Relaxed point defects in TeO3 (Fd-3m)

Each is one defect in a periodic cell, named by the atoms that it adds and removes. Nearby atoms may have rearranged, and its site needn't be the most stable one. Unless it was free, the lattice is the bulk crystal's, which may come from another functional.

O in place of one Te atom (O49Te15, charge -3, atomic moments summing to 0.9 μB), loosely relaxed in r2SCAN:
64
Lattice="0 10.0227 0 -10.0227 0 0 0 0 10.0227" pbc="T T T"
Te -7.591 2.543 0.005
Te -4.933 4.993 0.003
Te -2.442 7.582 0.002
O -6.218 3.764 0.685
O -0.174 9.646 0.927
O -8.599 9.016 1.038
O -0.98 1.625 1.087
O -5.653 6.294 1.21
O -6.773 1.296 1.283
O -3.747 4.315 1.347
O -3.729 8.305 1.265
O -1.069 8.821 1.318
O -8.637 3.345 1.434
O -1.803 6.388 1.39
O -6.202 8.799 1.714
O -1.137 4.031 1.883
Te -7.589 9.974 2.344
Te -0.072 2.506 2.377
Te -4.992 7.562 2.473
Te -2.493 5.09 2.59
O -8.959 1.072 3.046
O -3.762 6.336 3.283
O -8.234 8.646 3.587
O -6.423 0.689 3.737
O -1.358 1.8 3.699
O -6.251 6.789 3.691
O -4.36 8.827 3.748
O -3.217 3.821 3.835
O -9.362 3.574 3.854
O -1.285 5.751 3.939
O -8.717 6.102 4.238
O -3.883 1.315 4.283
Te -7.554 7.476 4.903
Te -5.136 0.047 4.978
Te -2.513 2.463 5.011
Te -9.991 4.906 5.055
O -6.381 8.788 5.669
O -1.23 3.664 5.798
O -8.935 8.175 5.967
O -1.848 1.117 6.185
O -5.8 1.303 6.246
O -6.749 6.281 6.177
O -3.927 9.298 6.236
O -3.73 3.2 6.294
O -8.678 4.271 6.29
O -0.627 6.076 6.418
O -1.536 8.457 6.595
O -6.184 3.826 6.843
Te -0.021 7.588 7.426
Te -4.99 2.49 7.545
Te -7.445 5.107 7.525
Te -2.559 9.862 7.454
O -8.582 6.514 8.141
O -3.75 1.19 8.191
O -9.46 9.09 8.345
O -1.27 0.126 8.744
O -6.082 5.798 8.707
O -3.406 8.58 8.655
O -6.248 1.842 8.764
O -4.199 3.725 8.803
O -8.171 4.012 8.861
O -1.07 6.856 8.879
O -8.829 1.432 9.404
O -3.575 6.17 9.39

Te in place of one O atom (O47Te17, charge +2), loosely relaxed in r2SCAN:
64
Lattice="0 10.0227 0 -10.0227 0 0 0 0 10.0227" pbc="T T T"
Te -5.038 5.235 0.018
Te -7.861 2.418 0.085
Te -2.459 7.52 0.073
Te -4.436 2.311 0.186
O -5.92 3.603 0.679
O -1.184 8.701 0.811
O -8.632 9.439 1.043
O -3.684 4.285 1.127
O -9.065 3.417 1.151
O -0.713 1.204 1.302
O -1.822 6.186 1.282
O -5.821 6.284 1.306
O -3.705 8.153 1.35
O -1.412 3.637 1.815
O -6.138 8.775 1.824
Te -0.05 2.523 2.526
Te -7.489 9.973 2.546
Te -2.499 4.973 2.575
Te -4.999 7.49 2.602
O -8.614 1.476 3.07
O -3.901 6.063 3.219
O -6.123 0.667 3.731
O -3.232 3.623 3.709
O -9.384 3.808 3.749
O -1.175 1.692 3.826
O -1.328 5.725 3.835
O -6.339 6.81 3.771
O -8.296 8.779 3.756
O -4.21 8.617 3.911
O -8.827 6.253 4.333
O -3.701 1.157 4.382
Te -2.45 2.432 5.008
Te -7.581 7.507 5.031
Te -4.997 9.929 5.038
Te -0.037 4.997 5.05
O -1.27 3.717 5.749
O -6.341 8.769 5.727
O -5.821 1.219 6.226
O -3.755 3.26 6.186
O -1.819 1.222 6.343
O -8.797 4.244 6.294
O -0.769 6.195 6.331
O -6.846 6.257 6.29
O -8.831 8.2 6.286
O -3.905 9.311 6.471
O -6.264 3.799 6.824
O -1.332 8.693 6.809
Te -5.036 2.497 7.286
Te -7.583 5.021 7.514
Te -0.046 7.473 7.535
Te -2.5 9.955 7.558
O -3.686 1.38 8.242
O -8.81 6.227 8.293
O -9.394 8.769 8.729
O -8.113 3.716 8.793
O -4.21 3.694 8.838
O -6.278 5.71 8.752
O -1.287 6.774 8.805
O -1.412 0.698 8.893
O -5.921 1.828 8.918
O -3.236 8.825 8.909
O -9.054 1.337 9.111
O -3.768 6.345 9.272
Te -0.053 9.999 10.008

Te in place of one O atom (O47Te17, charge +4), loosely relaxed in r2SCAN:
64
Lattice="0 10.0227 0 -10.0227 0 0 0 0 10.0227" pbc="T T T"
Te -4.943 5.005 0.038
O -1.299 8.765 0.742
O -6.183 3.449 0.861
O -3.802 8.246 1.143
Te -5.485 1.307 1.232
O -8.754 9.303 1.177
O -0.697 1.251 1.254
O -8.779 3.239 1.308
O -5.745 6.259 1.257
O -1.82 6.264 1.256
O -3.8 4.276 1.362
O -6.177 9.051 1.661
O -1.302 3.759 1.773
Te -0.087 2.525 2.531
Te -4.952 7.532 2.469
Te -2.48 5.052 2.562
Te -7.716 9.919 2.598
O -8.747 1.323 3.212
O -3.741 6.32 3.258
O -6.174 0.85 3.46
O -6.336 6.955 3.624
O -4.285 8.889 3.641
O -9.312 3.748 3.746
O -1.295 1.763 3.765
O -3.207 3.819 3.823
O -1.194 5.765 3.756
O -8.369 8.715 3.809
O -3.798 1.363 4.281
O -8.687 6.223 4.306
Te -4.949 0.039 4.996
Te -9.992 5.013 5.015
Te -2.477 2.556 5.052
Te -7.491 7.483 5.052
O -6.347 8.924 5.571
O -1.189 3.748 5.764
O -8.682 4.299 6.22
O -3.745 9.271 6.211
O -1.821 1.25 6.266
O -5.741 1.259 6.26
O -3.727 3.263 6.328
O -6.627 6.272 6.268
O -0.668 6.255 6.27
O -8.693 8.231 6.305
O -1.204 8.769 6.761
O -6.336 3.619 6.963
Te -4.944 2.47 7.525
Te -7.488 5.056 7.476
Te -9.998 7.513 7.511
Te -2.484 9.967 7.478
O -8.684 6.312 8.223
O -3.804 1.144 8.251
O -8.372 3.819 8.712
O -3.21 8.708 8.712
O -1.303 0.736 8.767
O -1.197 6.764 8.776
O -9.322 8.781 8.776
O -4.291 3.626 8.906
O -6.342 5.568 8.92
O -6.183 1.66 9.068
O -8.777 1.189 9.286
O -3.731 6.204 9.268
Te -7.748 2.601 9.919
Te -2.481 7.477 9.973
Te -0.091 9.997 10.001

Te in place of one O atom (O47Te17, charge +3, atomic moments summing to 0.9 μB), loosely relaxed in r2SCAN:
64
Lattice="0 10.0227 0 -10.0227 0 0 0 0 10.0227" pbc="T T T"
Te -5.04 5.267 0.006
Te -7.793 2.413 0.092
Te -2.464 7.565 0.103
Te -4.384 2.353 0.158
O -5.895 3.628 0.678
O -1.161 8.737 0.832
O -3.658 4.314 1.09
O -8.545 9.469 1.057
O -9.007 3.407 1.167
O -0.672 1.202 1.299
O -1.826 6.246 1.323
O -5.836 6.333 1.284
O -3.733 8.207 1.375
O -1.371 3.674 1.797
O -6.202 8.82 1.843
Te -0.027 2.534 2.505
Te -2.496 4.983 2.572
Te -5.019 7.494 2.6
Te -7.589 9.873 2.651
O -8.531 1.46 3.027
O -3.932 6.05 3.201
O -6.2 0.654 3.702
O -3.229 3.592 3.661
O -6.388 6.829 3.744
O -1.157 1.67 3.787
O -9.369 3.773 3.765
O -8.428 8.718 3.822
O -1.333 5.703 3.856
O -4.24 8.601 3.931
O -3.733 1.134 4.322
O -8.83 6.212 4.356
Te -2.459 2.401 4.964
Te -5.019 9.933 5.036
Te -0.048 4.964 5.075
Te -7.598 7.462 5.074
O -1.286 3.679 5.737
O -6.387 8.79 5.707
O -3.772 3.24 6.13
O -5.835 1.235 6.189
O -1.821 1.18 6.281
O -8.807 4.216 6.316
O -6.826 6.238 6.301
O -8.834 8.174 6.321
O -0.777 6.167 6.357
O -3.93 9.333 6.481
O -6.269 3.799 6.807
O -1.336 8.672 6.83
Te -5.036 2.504 7.264
Te -7.592 5.004 7.526
Te -2.493 9.961 7.549
Te -0.055 7.447 7.564
O -3.652 1.423 8.218
O -8.819 6.201 8.315
O -6.284 5.73 8.743
O -8.086 3.705 8.808
O -4.205 3.731 8.803
O -1.297 6.785 8.847
O -9.37 8.75 8.759
O -1.361 0.712 8.853
O -5.89 1.829 8.905
O -3.23 8.877 8.941
O -8.99 1.319 9.123
O -3.783 6.406 9.288
Te -0.024 10.014 9.996
